Relaxed structures: Fm-3m Au(111) on R-3 CrBr3(0001)

13 cells of Au(111) on 3 of CrBr3(0001), with [4-1-3] along [10-10]; the film is strained by +4.5% and +4.5% in the plane and −5.8% along its normal. The learned potential PET-MAD placed the film on the substrate, for up to three pairs of terminations. DFT then relaxed up to 6 Å on each side of the interface, with the rest of the substrate held and the rest of the film rigid, and the same atoms of each slab alone.

The interface (Au65Br54Cr18), relaxed in r2SCAN+rVV10:
137
Lattice="0 10.9542 0 -9.4866 -5.4771 0 0 0 40.32" pbc="T T F"
Br -8.37 -3.554 6.536
Br -5.217 -1.928 6.536
Br -8.548 0.005 6.536
Br -2.224 0.005 6.536
Br -5.208 1.923 6.536
Br -8.379 3.549 6.536
Br -2.055 3.549 6.536
Br -5.386 5.482 6.536
Br -2.046 7.4 6.536
Cr -6.324 -3.651 7.975
Cr -3.162 -1.826 7.967
Cr -3.162 1.826 7.975
Cr -6.324 3.651 7.967
Cr 0 3.651 7.967
Cr 0 7.303 7.975
Br -7.441 -1.923 9.405
Br -4.101 -0.005 9.405
Br -7.432 1.928 9.405
Br -1.108 1.928 9.405
Br -4.278 3.554 9.405
Br -7.263 5.472 9.405
Br -0.938 5.472 9.405
Br -4.27 7.405 9.405
Br -1.116 9.031 9.405
Br -8.379 -3.754 12.658
Br -5.386 -1.821 12.658
Br -8.37 0.098 12.658
Br -2.046 0.098 12.658
Br -5.217 1.723 12.658
Br -8.548 3.656 12.658
Br -2.224 3.656 12.658
Br -5.208 5.575 12.658
Br -2.055 7.2 12.658
Cr -6.324 -3.651 14.088
Cr -6.324 0 14.096
Cr 0 0 14.096
Cr -3.162 1.826 14.088
Cr -3.162 5.477 14.096
Cr 0 7.303 14.088
Br -7.263 -1.831 15.527
Br -4.27 0.103 15.527
Br -7.441 1.728 15.527
Br -1.116 1.728 15.527
Br -4.101 3.646 15.527
Br -7.432 5.58 15.527
Br -1.108 5.58 15.527
Br -4.278 7.205 15.527
Br -0.938 9.123 15.527
Br -8.54 -3.649 18.805
Br -5.212 -1.728 18.8
Br -8.382 -0.094 18.805
Br -2.055 -0.101 18.802
Br -5.38 1.834 18.812
Br -8.371 3.743 18.813
Br -2.054 3.746 18.804
Br -5.226 5.379 18.814
Br -2.222 7.306 18.799
Cr -6.323 -0.001 20.232
Cr -0.002 0 20.232
Cr -6.325 3.651 20.247
Cr -0.001 3.651 20.232
Cr -3.161 5.48 20.232
Cr -3.163 9.127 20.233
Br -7.428 -1.734 21.691
Br -4.27 -0.091 21.696
Br -7.276 1.824 21.711
Br -0.95 1.826 21.691
Br -4.267 3.741 21.71
Br -7.433 5.385 21.714
Br -1.105 5.385 21.695
Br -4.112 7.299 21.694
Br -1.102 9.218 21.693
Au -6.857 1.921 24.735
Au -4.675 4.057 24.736
Au -7.617 4.88 24.739
Au -8.333 -3.117 24.778
Au -3.223 -1.852 24.789
Au -6.142 -1.026 24.776
Au -9.061 -0.173 24.775
Au -1.044 0.253 24.778
Au -3.936 1.101 24.766
Au -1.754 3.201 24.78
Au -2.492 6.157 24.779
Au -5.428 7.003 24.768
Au -0.305 8.234 24.765
Au -8.806 -4.806 26.989
Au -6.624 -2.691 27.002
Au -4.439 -0.574 26.996
Au -7.347 0.274 26.988
Au -2.249 1.525 27.001
Au -5.172 2.376 26.975
Au -8.071 3.21 26.974
Au -0.054 3.633 27.001
Au -2.989 4.473 26.99
Au -5.896 5.306 26.975
Au -0.785 6.582 27
Au -3.71 7.42 26.997
Au -1.506 9.527 26.996
Au -4.933 -2.239 29.199
Au -7.852 -1.397 29.199
Au -2.743 -0.133 29.199
Au -5.662 0.71 29.199
Au -8.581 1.553 29.199
Au -0.554 1.974 29.199
Au -3.473 2.816 29.199
Au -6.392 3.659 29.199
Au -9.311 4.502 29.199
Au -1.284 4.923 29.199
Au -4.203 5.766 29.199
Au -7.122 6.608 29.199
Au -2.014 7.872 29.199
Au -8.337 -3.083 31.434
Au -3.229 -1.819 31.434
Au -6.148 -0.976 31.434
Au -9.067 -0.134 31.434
Au -1.04 0.288 31.434
Au -3.959 1.13 31.434
Au -6.878 1.973 31.434
Au -1.77 3.237 31.434
Au -4.689 4.08 31.434
Au -7.607 4.922 31.434
Au -2.499 6.186 31.434
Au -5.418 7.029 31.434
Au -0.31 8.293 31.434
Au -8.825 -4.766 33.705
Au -6.636 -2.659 33.705
Au -4.447 -0.553 33.705
Au -7.366 0.29 33.705
Au -2.258 1.554 33.705
Au -5.176 2.396 33.705
Au -8.095 3.239 33.705
Au -0.068 3.66 33.705
Au -2.987 4.503 33.705
Au -5.906 5.346 33.705
Au -0.798 6.609 33.705
Au -3.717 7.452 33.705
Au -1.528 9.559 33.705

The strained slab of Fm-3m Au(111) alone (Au65), relaxed in r2SCAN+rVV10:
65
Lattice="0 10.9542 0 -9.4866 -5.4771 0 0 0 22.4" pbc="T T F"
Au -8.328 -3.143 6.768
Au -6.139 -1.037 6.768
Au -9.057 -0.194 6.768
Au -1.03 0.227 6.768
Au -3.949 1.07 6.768
Au -6.868 1.912 6.768
Au -1.76 3.176 6.768
Au -4.679 4.019 6.768
Au -7.598 4.861 6.768
Au -2.49 6.125 6.768
Au -5.409 6.968 6.768
Au -0.301 8.232 6.768
Au -3.22 9.075 6.768
Au -8.807 -4.823 8.99
Au -6.617 -2.717 8.99
Au -4.428 -0.61 8.99
Au -7.347 0.232 8.99
Au -2.239 1.496 8.99
Au -5.158 2.339 8.99
Au -8.077 3.182 8.99
Au -0.05 3.603 8.99
Au -2.969 4.446 8.99
Au -5.888 5.288 8.99
Au -0.78 6.552 8.99
Au -3.699 7.395 8.99
Au -1.509 9.501 8.99
Au -4.924 -2.272 11.197
Au -7.843 -1.429 11.197
Au -2.735 -0.165 11.197
Au -5.654 0.677 11.197
Au -8.573 1.52 11.197
Au -0.546 1.941 11.197
Au -3.465 2.784 11.197
Au -6.384 3.627 11.197
Au -9.303 4.469 11.197
Au -1.275 4.891 11.197
Au -4.194 5.733 11.197
Au -7.113 6.576 11.197
Au -2.005 7.84 11.197
Au -8.329 -3.115 13.431
Au -3.221 -1.852 13.431
Au -6.139 -1.009 13.431
Au -9.058 -0.166 13.431
Au -1.031 0.255 13.431
Au -3.95 1.098 13.431
Au -6.869 1.94 13.431
Au -1.761 3.204 13.431
Au -4.68 4.047 13.431
Au -7.599 4.89 13.431
Au -2.491 6.154 13.431
Au -5.41 6.996 13.431
Au -0.302 8.26 13.431
Au -8.817 -4.799 15.703
Au -6.628 -2.692 15.703
Au -4.438 -0.586 15.703
Au -7.357 0.257 15.703
Au -2.249 1.521 15.703
Au -5.168 2.364 15.703
Au -8.087 3.206 15.703
Au -0.06 3.628 15.703
Au -2.979 4.47 15.703
Au -5.898 5.313 15.703
Au -0.79 6.577 15.703
Au -3.709 7.42 15.703
Au -1.519 9.526 15.703
